Relaxed surfaces of FScO3Hf (P21/c)

Miller indices refer to the conventional cell with roughly a = 10.3 Å, b = 5.2 Å, c = 5.3 Å, beta = 99.5°. A slab's termination, or an adsorbate's site, needn't be the most stable one. Unless it was free, the lattice is the bulk crystal's, which may come from another functional.

A (11-1) slab (12 F, 12 Hf, 36 O and 12 Sc atoms), relaxed in r2SCAN:
72
Lattice="7.3747 0 0 2.5414 10.4259 0 0 0 25.7444" pbc="T T F"
F 1.036 0.235 7.022
O 6.158 2.593 7.599
O 2.59 2.702 7.583
Sc 4.343 1.765 7.88
Sc 0.632 1.851 7.884
O 6.831 5.692 8.028
F 4.067 0.029 8.788
O 1.962 5.953 9.017
Hf 2.671 4.112 9.135
Hf 6.151 4.25 9.139
O 4.371 5.321 9.184
Hf 7.504 7.033 9.344
O 5.535 7.934 9.325
O 9.264 8.379 9.278
O 8.114 3.318 9.355
O 4.376 2.826 9.479
F 7.431 0.855 9.692
Hf 3.581 7.201 9.681
O 6.93 5.591 10.603
Sc 5.769 9.561 10.602
Sc 9.21 9.624 10.843
F 2.52 1.18 10.891
O 3.825 8.937 10.979
O 7.435 8.444 11.058
O 6.222 3.258 11.225
O 2.577 3.742 11.155
F 5.057 0.597 11.25
Sc 0.785 2.507 11.272
Sc 4.33 2.555 11.528
O 3.21 6.529 11.545
F 7.549 0.86 12.346
Hf 6.449 4.98 12.565
Hf 2.461 5.06 12.843
O 5.647 6.86 12.763
O 9.306 8.888 12.848
O 5.644 9.398 12.785
O 4.489 4.187 12.896
Hf 3.96 8.015 12.902
O 8.152 3.677 12.96
O 8.149 6.215 12.982
Hf 7.347 8.095 13.179
F 3.705 1.789 13.399
Sc 6.924 0.095 14.216
O 3.211 6.547 14.2
Sc 3.095 0.143 14.472
F 6.197 2.053 14.494
O 7.574 9.818 14.519
O 3.844 9.334 14.59
O 6.361 4.631 14.687
O 2.596 4.138 14.765
F 1.36 1.47 14.854
Sc 4.586 3.452 14.901
Sc 8.027 3.515 15.142
O 6.866 7.484 15.142
F 3.824 1.794 16.053
Hf 2.84 5.874 16.063
O 9.42 10.25 16.265
O 8.261 5.142 16.419
Hf 6.292 6.042 16.4
O 5.682 9.757 16.389
O 4.531 4.697 16.467
O 2.051 7.754 16.56
Hf 7.645 8.826 16.605
Hf 3.751 8.963 16.609
O 4.459 7.123 16.728
F 7.187 2.62 16.957
O 6.965 7.384 17.716
Sc 3.247 0.799 17.86
Sc 6.912 0.884 17.864
O 5.096 0.057 18.145
O 3.832 10.373 18.161
F 2.843 2.415 18.722

A (102) slab (20 F, 20 Hf, 60 O and 20 Sc atoms), relaxed in r2SCAN:
120
Lattice="5.1691 0 0 0 22.0163 0 0 0 28.1146" pbc="T T F"
F 4.438 12.772 7.479
O 1.662 9.8 7.567
Sc 3.075 14.277 8.128
O 4.148 7.618 8.348
Sc 0.452 11.084 8.293
O 3.56 18.707 8.425
O 4.127 15.801 8.498
F 1.814 12.62 8.586
O 1.255 4.872 8.698
O 1.623 15.516 8.726
Hf 2.821 8.961 8.975
Hf 4.824 19.971 9.33
Hf 0.127 6.324 9.382
Hf 2.67 17.216 9.377
O 3.973 10.676 9.498
O 1.004 18.47 9.744
O 3.752 21.701 9.694
F 3.961 2.747 9.813
O 1.549 7.623 9.801
O 1.337 10.461 10.049
F 3.72 13.687 9.979
O 1.096 21.412 9.979
Sc 2.423 4.193 10.111
Sc 0.12 15.296 10.116
Sc 5.073 1.004 10.521
O 3.785 5.704 10.667
Sc 2.524 11.969 10.653
F 1.407 2.555 10.843
F 1.065 13.541 10.939
O 3.972 16.767 10.895
O 3.645 8.589 10.98
O 4.071 19.547 11.071
O 1.18 5.497 11.217
O 1.439 16.453 11.214
Hf 2.602 21.168 11.38
Hf 5.026 10.001 11.471
Hf 2.402 7.134 11.768
Hf 0.26 18.102 11.814
O 3.761 0.855 12.049
O 3.969 11.755 12.037
O 1.567 19.569 12.209
O 1.04 8.537 12.261
O 1.163 0.471 12.379
F 3.342 3.78 12.367
O 1.415 11.428 12.414
F 4.356 14.731 12.377
Sc 4.962 5.188 12.631
Sc 2.825 16.217 12.683
Sc 2.372 2.034 13.041
Sc 0.194 12.996 13.024
O 3.865 6.792 13.241
F 0.823 3.497 13.347
O 3.943 17.833 13.305
F 1.725 14.516 13.357
O 3.473 20.773 13.4
O 4.27 9.69 13.455
O 1.328 6.415 13.628
O 1.307 17.458 13.634
Hf 4.894 0.102 13.882
Hf 2.813 11.03 13.947
Hf 0.275 8.167 14.233
Hf 2.356 19.255 14.168
O 3.841 1.854 14.486
O 3.862 12.827 14.48
O 1.696 9.512 14.715
O 0.899 20.595 14.66
F 4.346 4.772 14.768
O 1.226 12.452 14.809
F 3.444 15.77 14.757
O 1.304 1.478 14.873
Sc 2.797 6.235 15.073
Sc 4.975 17.289 15.091
Sc 2.344 14.069 15.431
Sc 0.207 3.081 15.484
F 1.827 4.489 15.747
O 4.007 7.798 15.736
F 0.813 15.555 15.738
O 3.754 18.857 15.701
O 3.603 10.716 15.905
O 4.129 21.748 15.853
O 1.408 7.414 16.066
O 1.2 18.531 16.078
Hf 2.767 1.135 16.346
Hf 4.909 12.183 16.3
Hf 0.143 20.284 16.643
Hf 2.568 9.117 16.735
O 3.99 2.772 16.898
O 3.73 13.832 16.9
O 1.098 10.739 17.044
O 1.524 21.696 17.135
O 1.198 13.519 17.22
F 4.104 16.745 17.176
F 3.762 5.714 17.272
O 1.384 2.565 17.447
Sc 2.645 18.317 17.462
Sc 0.096 7.265 17.594
Sc 2.746 4.076 18.004
Sc 5.05 14.989 17.999
O 4.073 8.873 18.136
F 1.449 16.598 18.136
O 3.832 19.824 18.066
O 3.62 0.646 18.314
F 1.208 5.522 18.302
O 1.417 8.585 18.421
O 4.165 11.815 18.37
O 1.196 19.609 18.617
Hf 5.042 1.945 18.733
Hf 2.499 13.07 18.737
Hf 0.345 10.314 18.785
Hf 2.348 21.325 19.14
O 3.914 3.397 19.416
O 3.546 14.769 19.388
F 3.356 17.665 19.529
O 1.042 14.484 19.617
O 1.609 11.578 19.689
O 1.021 0.651 19.767
Sc 4.717 19.202 19.822
Sc 2.094 16.008 19.987
O 3.507 20.485 20.547
F 0.732 17.513 20.635
